Relaxed structures from a DFT study of La in place of Hf at the 180° domain wall on (010) in polar orthorhombic (Pca21) Hf0.5Zr0.5O2

They can include metastable forms and reference structures, such as a clean host or a free molecule. Learned potentials proposed many of the starting structures, and made any amorphous part.

The defect with the wall at one place (Hf35LaO144Zr36, charge -1), relaxed in r2SCAN+rVV10:
216
Lattice="5.0629 5.2509 0 -5.0629 5.2509 0 -0.0001 0.0004 45.5355" pbc="T T T"
O -1.3 1.564 -0.001
O 1.244 3.775 0.016
O -1.266 4.108 0.045
O 3.797 4.108 0.045
O -3.848 6.32 0.036
O 1.215 6.32 0.036
O -1.3 6.814 -0.001
O 1.244 9.026 0.016
Hf 0.02 2.559 1.214
Zr -2.472 5.352 1.235
Zr 2.591 5.352 1.235
Hf 0.02 7.81 1.213
O 1.752 1.962 2.249
O 1.752 7.213 2.249
O -0.775 0.812 2.287
O -0.775 6.063 2.287
O -0.836 3.467 2.814
O -0.836 8.718 2.814
O -3.371 4.555 2.86
O 1.692 4.555 2.86
Zr -2.56 2.802 3.887
Zr 2.502 2.802 3.887
Hf -0.031 5.14 3.905
Hf -0.031 10.391 3.905
O -1.27 1.466 4.902
O -3.817 6.482 4.9
O 1.246 6.482 4.9
O -1.27 6.717 4.902
O 1.249 3.864 5.258
O -1.266 4.082 5.257
O 3.796 4.082 5.257
O 1.248 9.115 5.258
Hf -0.013 2.503 6.251
Zr -2.543 5.441 6.257
Zr 2.52 5.441 6.257
Hf -0.013 7.754 6.251
O 1.799 1.98 7.24
O 1.799 7.231 7.24
O -0.723 0.764 7.266
O -0.723 6.014 7.266
O -0.721 3.39 7.925
O -0.721 8.641 7.925
O -3.263 4.605 7.951
O 1.8 4.605 7.951
Zr -2.539 2.815 8.936
Zr 2.524 2.816 8.936
Hf -0.009 5.129 8.942
Hf -0.009 10.38 8.942
O -1.258 1.458 9.934
O -3.806 6.49 9.934
O 1.257 6.49 9.934
O -1.258 6.709 9.934
O 1.253 3.857 10.291
O -1.263 4.091 10.289
O 3.8 4.092 10.289
O 1.253 9.108 10.291
Hf -0.021 2.515 11.289
Zr -2.55 5.429 11.306
Zr 2.513 5.429 11.307
Hf -0.021 7.766 11.289
O 1.705 1.931 12.332
O 1.705 7.182 12.332
O -0.824 6.093 12.378
O 4.239 6.093 12.379
O -0.759 3.44 12.905
O -3.296 4.587 12.942
O 1.767 4.587 12.942
O -0.76 8.691 12.905
Zr -2.453 2.726 13.959
Zr 2.61 2.727 13.959
Hf 0.038 5.188 13.98
Hf 0.039 10.439 13.98
O -1.241 1.485 15.147
O -1.24 6.736 15.145
O 1.235 3.698 15.155
O -1.28 4.191 15.192
O 3.783 4.191 15.191
O -3.794 6.403 15.175
O 1.268 6.402 15.175
O 1.236 8.948 15.155
Hf -0.057 2.692 16.398
Zr -2.634 5.16 16.426
Zr 2.429 5.16 16.426
Hf -0.057 7.943 16.397
O -1.782 3.299 17.404
O 0.748 4.433 17.447
O -1.782 8.55 17.402
O 0.745 9.686 17.443
O 0.861 1.765 17.944
O 0.863 7.015 17.943
O -1.668 5.97 17.995
O 3.396 5.969 17.996
Hf 0.034 0.116 19.086
Hf 0.033 5.367 19.087
Zr -2.499 7.702 19.068
Zr 2.565 7.699 19.069
O -1.253 4.026 20.047
O 3.808 4.026 20.042
O 1.264 9.036 20.043
O 1.264 3.788 20.054
O -1.23 1.383 20.413
O -3.777 6.431 20.403
O 1.287 6.424 20.404
O -1.23 6.638 20.406
Hf 0.02 2.755 21.429
Zr -2.519 5.06 21.438
Zr 2.554 5.06 21.442
Hf 0.02 8.011 21.428
O -1.81 3.261 22.369
O 0.719 4.499 22.413
O -1.809 8.508 22.372
O 0.692 9.776 22.376
O 0.735 1.87 23.088
O -1.767 5.899 23.11
O 3.286 5.879 23.13
O 0.757 7.108 23.068
Hf 0.068 0.122 24.14
Hf 0.058 5.402 24.116
Zr -2.484 7.683 24.119
Zr 2.607 7.671 24.116
O 1.328 9.069 24.939
O -1.196 3.981 25.041
O 1.314 3.842 25.073
O -1.209 9.221 25.073
O -3.727 6.466 25.44
O -1.195 1.342 25.507
O 1.31 6.485 25.468
O -1.202 6.622 25.462
Zr -2.428 5.047 26.448
Hf 0.063 8.024 26.436
Hf 0.048 2.791 26.46
Zr 2.543 5.054 26.468
O -4.23 4.502 27.19
O -1.773 3.269 27.45
O 0.636 4.613 27.383
O -1.703 8.632 27.517
O 0.835 2.04 28.1
O -1.849 5.901 28.212
O 2.952 5.956 28.196
O 0.596 7.262 28.249
La 0.007 0.044 29.106
Hf 0.025 5.403 29.181
Zr -2.489 7.687 29.222
Zr 2.528 7.699 29.215
O 1.243 3.863 30.143
O -1.242 4.008 30.174
O 3.724 3.876 30.335
O 1.335 8.968 30.354
O 1.241 6.421 30.583
O -1.224 6.567 30.592
O -1.326 1.425 30.655
O -3.721 6.57 30.699
Hf 0.018 2.769 31.537
Zr -2.512 5.057 31.574
Zr 2.515 5.062 31.576
Hf -0.008 7.971 31.598
O -1.788 3.301 32.6
O 0.704 4.503 32.584
O -1.81 8.525 32.643
O 0.689 9.762 32.6
O 0.653 1.901 33.311
O -1.825 5.894 33.315
O 3.212 5.887 33.323
O 0.705 7.119 33.296
Hf -0.015 0.138 34.256
Hf -0.005 5.38 34.269
Zr -2.554 7.676 34.27
Zr 2.541 7.687 34.253
O 1.254 3.822 35.272
O -1.256 4.001 35.278
O 3.805 4.002 35.286
O 1.26 9.064 35.265
O -1.284 1.382 35.667
O -3.833 6.43 35.67
O 1.234 6.436 35.663
O -1.278 6.622 35.662
Hf -0.006 2.756 36.607
Zr -2.54 5.057 36.61
Zr 2.526 5.062 36.61
Hf -0.003 8.009 36.599
O -1.821 3.274 37.621
O 0.7 4.486 37.649
O -1.823 8.523 37.62
O 0.702 9.735 37.648
O 0.673 1.874 38.32
O -1.848 5.888 38.344
O 3.218 5.889 38.345
O 0.674 7.125 38.317
Hf -0.025 0.126 39.298
Hf -0.026 5.379 39.297
Zr -2.558 7.685 39.289
Zr 2.503 7.684 39.29
O 1.241 3.797 40.323
O -1.274 4.012 40.321
O 3.789 4.012 40.321
O 1.241 9.048 40.323
O -1.296 1.4 40.678
O -3.843 6.405 40.675
O 1.22 6.406 40.674
O -1.296 6.652 40.678
Hf -0.006 2.737 41.643
Hf -0.007 7.988 41.644
Zr -2.539 5.075 41.662
Zr 2.524 5.075 41.662
O -1.702 3.342 42.732
O -1.702 8.593 42.732
O 0.828 4.386 42.784
O 0.828 9.637 42.784
O 0.722 1.805 43.279
O -1.805 5.923 43.321
O 3.257 5.923 43.321
O 0.723 7.056 43.279
Zr 2.403 2.532 44.304
Hf -0.083 5.316 44.333
Hf 4.98 5.317 44.332
Zr 2.403 7.783 44.304

The defect with the wall at one place (Hf35LaO144Zr36, charge -1), relaxed in r2SCAN+rVV10:
216
Lattice="5.0629 5.2509 0 -5.0629 5.2509 0 -0.0001 0.0004 45.5355" pbc="T T T"
Hf 0.009 2.558 1.198
Zr -2.478 5.34 1.227
Zr 2.585 5.34 1.226
Hf 0.009 7.809 1.198
O 1.73 1.949 2.204
O -0.799 6.069 2.248
O 4.267 6.067 2.244
O 1.73 7.199 2.206
O -0.916 3.487 2.74
O -0.915 8.738 2.741
O -3.449 4.529 2.793
O 1.615 4.528 2.792
Zr -2.614 2.801 3.869
Zr 2.45 2.797 3.868
Hf -0.082 5.133 3.887
Hf -0.083 10.385 3.886
O -1.312 1.465 4.843
O -3.856 6.474 4.842
O 1.205 6.474 4.847
O -1.312 6.713 4.854
O 1.182 3.862 5.206
O -1.335 4.076 5.203
O 3.729 4.07 5.202
O 1.182 9.116 5.212
Hf -0.069 2.49 6.229
Zr -2.602 5.44 6.242
Zr 2.47 5.44 6.238
Hf -0.069 7.745 6.229
O 1.76 1.992 7.172
O -0.768 6.001 7.213
O 4.322 5.976 7.176
O 1.761 7.239 7.17
O -0.806 3.392 7.868
O -3.334 4.621 7.93
O 1.719 4.601 7.91
O -0.784 8.631 7.888
Zr -2.655 2.828 8.916
Zr 2.436 2.816 8.919
Hf -0.106 5.098 8.916
Hf -0.116 10.377 8.941
O -1.376 1.431 9.74
O 1.148 6.518 9.841
O 1.162 1.279 9.874
O -1.362 6.658 9.873
O 3.68 4.034 10.24
O 1.155 3.878 10.262
O -1.357 4.015 10.268
O 1.148 9.157 10.307
Hf -0.11 2.476 11.237
Zr 2.381 5.453 11.249
Zr -2.59 5.445 11.269
Hf -0.096 7.709 11.26
O 4.184 5.998 11.991
O -0.683 5.887 12.184
O 1.657 1.868 12.317
O 1.726 7.23 12.251
O -0.881 8.459 12.9
O -0.642 3.237 13.049
O -2.998 4.543 12.996
O 1.802 4.599 13.012
La 5.01 5.204 13.906
Zr -2.574 2.8 14.016
Zr 2.443 2.812 14.023
Hf -0.071 5.096 13.981
O -1.289 6.636 14.943
O 1.196 6.491 14.975
O 1.293 1.372 15.136
O -1.38 1.531 15.155
O 1.179 3.932 15.393
O -1.287 4.078 15.384
O 3.676 3.929 15.5
O 1.281 9.074 15.456
Hf -0.063 7.73 16.338
Hf -0.037 2.529 16.399
Zr -2.56 5.437 16.377
Zr 2.467 5.442 16.375
O 1.766 1.974 17.443
O -0.749 5.996 17.384
O 4.329 5.988 17.401
O 1.744 7.198 17.401
O -0.75 3.381 18.097
O -3.257 4.613 18.124
O 1.78 4.605 18.116
O -0.698 8.599 18.112
Zr -2.586 2.813 19.054
Zr 2.509 2.823 19.07
Hf -0.04 5.119 19.07
Hf -0.029 10.361 19.057
O -1.304 1.436 20.066
O -3.85 6.497 20.086
O 1.211 6.499 20.078
O -1.298 6.677 20.072
O 1.233 3.878 20.463
O -1.279 4.064 20.464
O 3.788 4.069 20.471
O 1.239 9.118 20.468
Hf -0.041 2.491 21.399
Zr -2.57 5.438 21.411
Zr 2.496 5.443 21.41
Hf -0.039 7.744 21.407
O 1.779 1.977 22.42
O -0.744 6.014 22.448
O 4.318 6.016 22.448
O 1.777 7.227 22.422
O -0.718 3.374 23.118
O -3.262 4.612 23.146
O 1.804 4.612 23.145
O -0.716 8.625 23.121
Zr -2.548 2.816 24.09
Zr 2.514 2.815 24.09
Hf -0.018 5.121 24.097
Hf -0.02 10.374 24.099
O -1.285 1.452 25.123
O -3.833 6.488 25.121
O 1.23 6.488 25.12
O -1.285 6.703 25.123
O 1.251 3.849 25.478
O -1.265 4.094 25.475
O 3.798 4.094 25.476
O 1.251 9.1 25.479
Hf -0.039 2.512 26.444
Hf -0.039 7.763 26.444
Zr -2.568 5.425 26.462
Zr 2.494 5.425 26.462
O 1.659 1.909 27.531
O 1.658 7.16 27.531
O -0.871 6.113 27.583
O 4.191 6.113 27.583
O -0.766 3.444 28.08
O -3.301 4.579 28.122
O 1.761 4.578 28.122
O -0.766 8.694 28.081
Zr -2.45 2.719 29.105
Zr 2.613 2.719 29.105
Hf 0.037 5.184 29.133
Hf 0.037 10.435 29.133
O 1.254 3.687 30.335
O 1.254 8.938 30.335
O -1.29 1.476 30.352
O -1.261 4.181 30.372
O 3.802 4.181 30.372
O -3.843 6.394 30.38
O 1.22 6.394 30.38
O -1.29 6.726 30.352
Hf -0.066 2.692 31.549
Hf -0.066 7.943 31.55
Zr -2.637 5.15 31.571
Zr 2.426 5.15 31.571
O -1.799 3.289 32.585
O 0.728 4.44 32.622
O -1.799 8.54 32.585
O 0.728 9.691 32.622
O 0.79 1.784 33.149
O 0.79 7.035 33.149
O -1.739 5.947 33.195
O 3.324 5.947 33.195
Hf -0.015 0.111 34.241
Hf -0.015 5.362 34.241
Zr -2.549 7.7 34.223
Zr 2.514 7.7 34.223
O 1.223 3.785 35.238
O -1.293 4.02 35.236
O 3.77 4.02 35.236
O 1.223 9.036 35.238
O -1.295 1.387 35.593
O -3.843 6.42 35.593
O 1.22 6.42 35.593
O -1.295 6.638 35.593
Hf -0.034 2.749 36.587
Zr -2.567 5.061 36.593
Zr 2.496 5.061 36.593
Hf -0.034 8 36.587
O -1.846 3.271 37.575
O 0.675 4.488 37.601
O -1.846 8.522 37.575
O 0.675 9.739 37.601
O 0.673 1.861 38.261
O -1.848 5.897 38.287
O 3.215 5.897 38.287
O 0.673 7.112 38.261
Hf -0.039 0.122 39.278
Hf -0.039 5.373 39.278
Zr -2.572 7.687 39.272
Zr 2.491 7.687 39.272
O 1.21 3.793 40.269
O -1.305 4.012 40.269
O 3.758 4.012 40.269
O 1.21 9.044 40.27
O -1.301 1.393 40.626
O -3.848 6.411 40.624
O 1.215 6.411 40.624
O -1.301 6.644 40.627
Hf -0.028 2.736 41.625
Zr -2.561 5.073 41.642
Zr 2.502 5.072 41.642
Hf -0.028 7.987 41.625
O -1.755 3.319 42.667
O 0.773 4.411 42.712
O -1.755 8.57 42.667
O 0.774 9.662 42.713
O 0.71 1.813 43.241
O 0.71 7.064 43.241
O -1.817 5.915 43.278
O 3.246 5.915 43.278
Zr 2.405 2.524 44.295
Hf -0.087 5.314 44.316
Hf 4.975 5.314 44.316
Zr 2.405 7.775 44.295
O -1.284 1.554 45.491
O 1.191 3.765 45.481
O -1.319 4.1 45.508
O 3.744 4.1 45.508
O -3.831 6.31 45.527
O 1.232 6.311 45.528
O -1.284 6.804 45.492
O 1.191 9.016 45.482

The defect with the wall at one place (Hf35LaO144Zr36, charge -1), relaxed in r2SCAN+rVV10:
216
Lattice="5.0629 5.2509 0 -5.0629 5.2509 0 -0.0001 0.0004 45.5355" pbc="T T T"
O -1.262 4.105 0.015
O 3.801 4.105 0.015
O -3.818 6.32 0.018
O 1.245 6.32 0.018
Hf 0.042 2.561 1.205
Zr -2.448 5.351 1.229
Zr 2.615 5.351 1.229
Hf 0.042 7.811 1.205
O 1.772 1.961 2.23
O 1.772 7.212 2.23
O -0.756 0.815 2.269
O -0.756 6.066 2.269
O -0.833 3.477 2.785
O -3.367 4.549 2.833
O 1.696 4.549 2.833
O -0.833 8.728 2.785
Zr -2.546 2.803 3.878
Zr 2.517 2.803 3.878
Hf -0.017 5.142 3.896
Hf -0.017 10.393 3.896
O -1.249 1.469 4.881
O -3.796 6.48 4.879
O 1.267 6.48 4.879
O -1.249 6.72 4.881
O 1.259 3.865 5.235
O -1.256 4.082 5.234
O 3.807 4.083 5.234
O 1.259 9.116 5.235
Hf 0.003 2.503 6.242
Zr -2.527 5.442 6.249
Zr 2.536 5.443 6.249
Hf 0.003 7.753 6.242
O -0.705 0.762 7.244
O 1.817 1.983 7.218
O -0.704 6.012 7.244
O 1.816 7.234 7.218
O -0.711 3.393 7.904
O -3.253 4.603 7.93
O 1.81 4.603 7.929
O -0.712 8.644 7.903
Zr -2.526 2.814 8.927
Zr 2.536 2.815 8.927
Hf 0.003 5.13 8.933
Hf 0.003 10.381 8.933
O -1.24 1.458 9.913
O -3.789 6.489 9.911
O 1.275 6.488 9.911
O -1.24 6.71 9.91
O 1.261 3.86 10.27
O -1.255 4.089 10.268
O 3.808 4.09 10.267
O 1.261 9.11 10.268
Hf -0.006 2.515 11.28
Zr -2.536 5.43 11.296
Zr 2.526 5.429 11.298
Hf -0.007 7.765 11.28
O 1.728 1.937 12.306
O -0.8 6.084 12.35
O 1.726 7.187 12.308
O -0.804 0.836 12.356
O -0.748 3.437 12.889
O -3.288 4.585 12.919
O 1.774 4.586 12.923
O -0.753 8.689 12.885
Zr -2.444 2.724 13.951
Zr 2.612 2.729 13.954
Hf 0.045 5.191 13.973
Hf 0.047 10.436 13.97
O -1.218 1.486 15.129
O 1.233 3.702 15.143
O -3.768 6.405 15.139
O 1.295 6.399 15.147
O -1.215 6.742 15.116
O 1.236 8.946 15.128
O -1.283 4.196 15.172
O 3.778 4.194 15.168
Hf -0.051 2.694 16.389
Zr -2.637 5.16 16.419
Zr 2.436 5.16 16.424
Hf -0.049 7.947 16.388
O -1.782 3.295 17.377
O 0.757 4.424 17.443
O -1.779 8.543 17.378
O 0.724 9.708 17.39
O 0.875 1.758 17.921
O 0.894 7 17.907
O -1.645 5.97 17.979
O 3.409 5.95 18
Hf 0.064 0.102 19.093
Hf 0.053 5.384 19.071
Zr -2.49 7.701 19.059
Zr 2.603 7.683 19.059
O 1.3 9.031 19.912
O -1.216 4.008 20.013
O 3.832 3.996 20.047
O 1.295 3.813 20.051
O -1.21 1.36 20.442
O -3.743 6.447 20.367
O 1.293 6.465 20.403
O -1.218 6.64 20.4
Hf 0.028 2.788 21.425
Zr -2.446 5.06 21.412
Zr 2.526 5.057 21.431
Hf 0.047 8.02 21.4
O -4.239 4.5 22.155
O -1.778 3.28 22.418
O 0.635 4.609 22.354
O -1.705 8.638 22.488
O 0.841 2.029 23.046
O 2.961 5.969 23.144
O -1.845 5.909 23.166
O 0.599 7.258 23.204
La -0.001 0.043 24.067
Hf 0.017 5.402 24.144
Zr -2.495 7.69 24.185
Zr 2.522 7.702 24.177
O 1.234 3.86 25.104
O -1.251 4.011 25.138
O 3.716 3.88 25.3
O 1.326 8.968 25.316
O 1.235 6.419 25.542
O -1.334 1.427 25.615
O -1.232 6.57 25.551
O -3.729 6.57 25.659
Hf 0.01 2.769 26.5
Zr -2.521 5.058 26.538
Zr 2.507 5.063 26.541
Hf -0.016 7.971 26.561
O 0.696 4.504 27.544
O -1.796 3.301 27.561
O -1.818 8.525 27.604
O 0.682 9.763 27.561
O 0.65 1.901 28.273
O -1.829 5.895 28.276
O 3.209 5.887 28.285
O 0.702 7.119 28.257
Hf -0.018 0.14 29.22
Hf -0.008 5.382 29.232
Zr -2.556 7.676 29.233
Zr 2.538 7.686 29.216
O 1.251 3.825 30.23
O -1.259 3.999 30.236
O 3.802 4.001 30.244
O 1.257 9.067 30.224
O -1.284 1.379 30.629
O -3.834 6.434 30.633
O 1.233 6.439 30.626
O -1.279 6.619 30.625
Hf -0.008 2.759 31.568
Zr -2.543 5.055 31.571
Zr 2.523 5.061 31.571
Hf -0.006 8.011 31.56
O -1.837 3.266 32.571
O 0.683 4.496 32.598
O -1.84 8.515 32.57
O 0.685 9.745 32.598
O 0.667 1.882 33.288
O -1.853 5.882 33.312
O 3.213 5.883 33.313
O 0.669 7.133 33.284
Hf -0.013 0.135 34.263
Hf -0.015 5.387 34.261
Zr -2.546 7.679 34.253
Zr 2.516 7.678 34.254
O 1.25 3.816 35.256
O -1.266 3.994 35.254
O 3.797 3.994 35.254
O 1.25 9.067 35.256
O -3.828 6.437 35.649
O 1.234 6.437 35.648
O -1.281 6.624 35.65
O -1.282 1.373 35.651
Hf -0.009 2.757 36.596
Zr -2.541 5.057 36.602
Zr 2.522 5.057 36.602
Hf -0.009 8.008 36.596
O -1.829 3.272 37.599
O 0.692 4.492 37.626
O -1.829 8.523 37.6
O 0.692 9.743 37.626
O 0.675 1.877 38.301
O -1.846 5.889 38.327
O 3.217 5.889 38.327
O 0.675 7.128 38.301
Hf -0.021 0.129 39.29
Hf -0.021 5.38 39.29
Zr -2.554 7.686 39.283
Zr 2.51 7.686 39.283
O 1.242 3.801 40.3
O -1.273 4.012 40.299
O 3.79 4.012 40.299
O 1.242 9.052 40.3
O -1.285 1.399 40.659
O -3.832 6.412 40.656
O 1.231 6.412 40.656
O -1.285 6.649 40.659
Hf 0.001 2.74 41.635
Hf 0.001 7.991 41.635
Zr -2.533 5.076 41.653
Zr 2.53 5.076 41.653
O -1.711 3.333 42.702
O -1.711 8.584 42.702
O -4.245 4.402 42.751
O 0.818 4.402 42.751
O 0.734 1.815 43.266
O -1.794 5.919 43.305
O 3.269 5.919 43.305
O 0.734 7.066 43.266
Hf -0.063 0.069 44.325
Zr 2.426 2.53 44.301
Hf -0.063 5.32 44.325
Zr 2.426 7.781 44.301
O -1.27 1.562 45.516
O 1.247 3.776 45.522
O -1.27 6.812 45.517
O 1.247 9.027 45.522

The defect with the wall at one place (Hf35LaO144Zr36, charge -1), relaxed in r2SCAN+rVV10:
216
Lattice="5.0629 5.2509 0 -5.0629 5.2509 0 -0.0001 0.0004 45.5355" pbc="T T T"
O 1.256 3.766 -0.004
O -1.256 4.091 0.002
O 3.807 4.091 0.002
O -3.806 6.308 0.011
O 1.257 6.308 0.01
O 1.257 9.017 -0.004
Hf 0.059 2.537 1.204
Zr -2.442 5.33 1.224
Zr 2.62 5.33 1.224
Hf 0.059 7.788 1.204
O 1.787 1.93 2.227
O 1.787 7.181 2.227
O -0.737 0.779 2.26
O -0.737 6.029 2.26
O -0.816 3.442 2.784
O -3.348 4.516 2.831
O 1.715 4.516 2.831
O -0.816 8.693 2.784
Zr -2.529 2.769 3.877
Zr 2.534 2.769 3.877
Hf -0.001 5.106 3.89
Hf -0.001 10.357 3.89
O -1.231 1.429 4.873
O -3.777 6.445 4.87
O 1.286 6.444 4.869
O -1.231 6.68 4.872
O 1.276 3.831 5.232
O -1.237 4.04 5.231
O 3.825 4.04 5.23
O 1.277 9.082 5.232
Hf 0.026 2.457 6.233
Zr -2.506 5.404 6.242
Zr 2.557 5.404 6.242
Hf 0.026 7.708 6.233
O -0.668 0.708 7.226
O 1.852 1.946 7.2
O -0.667 5.959 7.226
O 1.851 7.197 7.201
O -0.68 3.341 7.902
O -3.22 4.562 7.928
O 1.842 4.561 7.928
O -0.68 8.592 7.901
Zr -2.507 2.772 8.921
Zr 2.556 2.773 8.921
Hf 0.022 5.074 8.925
Hf 0.022 10.325 8.925
O -1.22 1.392 9.88
O -3.767 6.454 9.877
O 1.297 6.453 9.877
O -1.219 6.643 9.878
O 1.283 3.832 10.27
O -1.232 4.013 10.271
O 3.83 4.014 10.268
O 1.282 9.081 10.269
Hf 0.032 2.441 11.26
Zr -2.5 5.396 11.269
Zr 2.561 5.395 11.268
Hf 0.031 7.69 11.258
O -0.664 0.699 12.248
O 1.862 1.935 12.217
O -0.659 5.946 12.247
O 1.856 7.182 12.223
O -0.66 3.325 12.927
O -3.204 4.545 12.941
O 1.856 4.548 12.948
O -0.671 8.58 12.916
Zr -2.485 2.748 13.95
Zr 2.574 2.757 13.949
Hf 0.04 10.313 13.946
Hf 0.043 5.07 13.954
O -1.2 1.389 14.937
O -3.751 6.43 14.896
O 1.323 6.419 14.922
O -1.19 6.652 14.921
O 1.294 3.803 15.283
O -1.218 4.025 15.282
O 3.842 4.03 15.277
O 1.289 9.039 15.257
Hf 0.037 2.451 16.302
Zr -2.503 5.376 16.3
Zr 2.565 5.36 16.322
Hf 0.031 7.71 16.309
O 1.788 1.886 17.267
O 1.753 7.095 17.322
O -0.781 6.024 17.388
O 4.275 6.037 17.402
O -0.692 3.373 17.91
O -3.285 4.473 17.853
O 1.796 4.499 17.948
O -0.746 8.617 17.888
Zr -2.395 2.642 18.96
Hf 0.102 5.138 18.979
Zr -2.46 7.915 18.987
Hf 0.106 10.343 18.98
O -3.635 6.336 19.932
O 1.354 6.355 20.11
O 1.265 8.848 20.06
O 1.244 3.652 20.225
O 3.775 4.143 20.169
O -1.283 4.19 20.155
O -1.154 1.482 20.25
O -1.182 6.756 20.26
Zr 2.458 5.17 21.408
Zr -2.553 5.257 21.387
Hf -0.055 8.048 21.444
Hf -0.165 2.846 21.506
O -4.335 4.651 22.082
O 0.657 4.692 22.415
O -1.83 3.49 22.515
O 3.373 3.522 22.582
O 0.908 2.03 22.936
O 3.103 6.199 22.992
O -1.788 6.071 23.108
O 0.655 7.317 23.186
La -0.037 0.083 24.049
Hf -0.03 5.463 24.155
Zr -2.525 7.772 24.186
Zr 2.503 7.777 24.199
O 1.183 3.903 25.112
O -1.293 4.092 25.17
O 3.677 3.959 25.328
O 1.287 9.026 25.335
O 1.209 6.466 25.534
O 1.294 1.368 25.648
O -1.364 1.484 25.607
O -1.27 6.649 25.554
Hf -0.023 2.817 26.515
Zr -2.566 5.127 26.552
Zr 2.47 5.12 26.559
Hf -0.051 8.03 26.576
O -1.826 3.351 27.573
O 0.671 4.549 27.558
O -1.843 8.578 27.624
O 0.658 9.811 27.583
O 0.631 1.945 28.278
O -1.85 5.946 28.286
O 3.191 5.94 28.292
O 0.681 7.162 28.259
Hf -0.043 0.187 29.237
Hf -0.033 5.428 29.243
Zr -2.58 7.723 29.247
Zr 2.513 7.736 29.224
O 1.226 3.868 30.24
O -1.283 4.044 30.247
O 1.232 9.109 30.236
O 3.779 4.046 30.257
O -1.31 1.424 30.639
O -3.858 6.477 30.644
O 1.209 6.482 30.633
O -1.303 6.663 30.635
Hf -0.031 2.799 31.58
Zr -2.566 5.096 31.581
Zr 2.498 5.104 31.581
Hf -0.028 8.052 31.573
O -1.859 3.304 32.58
O 0.662 4.535 32.606
O -1.862 8.554 32.578
O 0.665 9.783 32.607
O 0.648 1.919 33.297
O -1.87 5.917 33.321
O 3.196 5.918 33.322
O 0.65 7.169 33.293
Hf -0.03 0.169 34.273
Hf -0.031 5.421 34.272
Zr -2.561 7.712 34.261
Zr 2.501 7.711 34.263
O 1.235 3.847 35.261
O -1.28 4.023 35.26
O 3.783 4.024 35.26
O 1.235 9.098 35.262
O -1.296 1.402 35.658
O -3.841 6.467 35.656
O 1.221 6.467 35.655
O -1.295 6.653 35.657
Hf -0.02 2.784 36.603
Zr -2.554 5.084 36.607
Zr 2.509 5.084 36.607
Hf -0.02 8.035 36.604
O -1.841 3.296 37.603
O 0.681 4.517 37.63
O -1.842 8.547 37.603
O 0.681 9.767 37.63
O 0.665 1.9 38.306
O -1.853 5.91 38.332
O 3.209 5.91 38.332
O 0.665 7.15 38.306
Hf -0.027 0.149 39.296
Hf -0.027 5.4 39.296
Zr -2.558 7.704 39.287
Zr 2.505 7.704 39.287
O 1.237 3.817 40.301
O -1.277 4.026 40.3
O 3.786 4.026 40.299
O 1.237 9.068 40.301
O -1.288 1.413 40.662
O -3.834 6.428 40.659
O 1.229 6.428 40.659
O -1.288 6.664 40.662
Hf 0 2.751 41.639
Hf 0 8.002 41.639
Zr -2.535 5.088 41.652
Zr 2.528 5.088 41.652
O -1.713 3.343 42.702
O -4.245 4.413 42.749
O 0.818 4.413 42.749
O -1.713 8.594 42.702
O 0.734 1.826 43.27
O -1.79 5.927 43.304
O 3.273 5.927 43.304
O 0.734 7.077 43.27
Hf -0.063 0.069 44.324
Hf -0.063 5.32 44.324
Zr -2.625 7.778 44.304
Zr 2.438 7.778 44.304
O -1.262 1.549 45.52
O -1.263 6.8 45.52
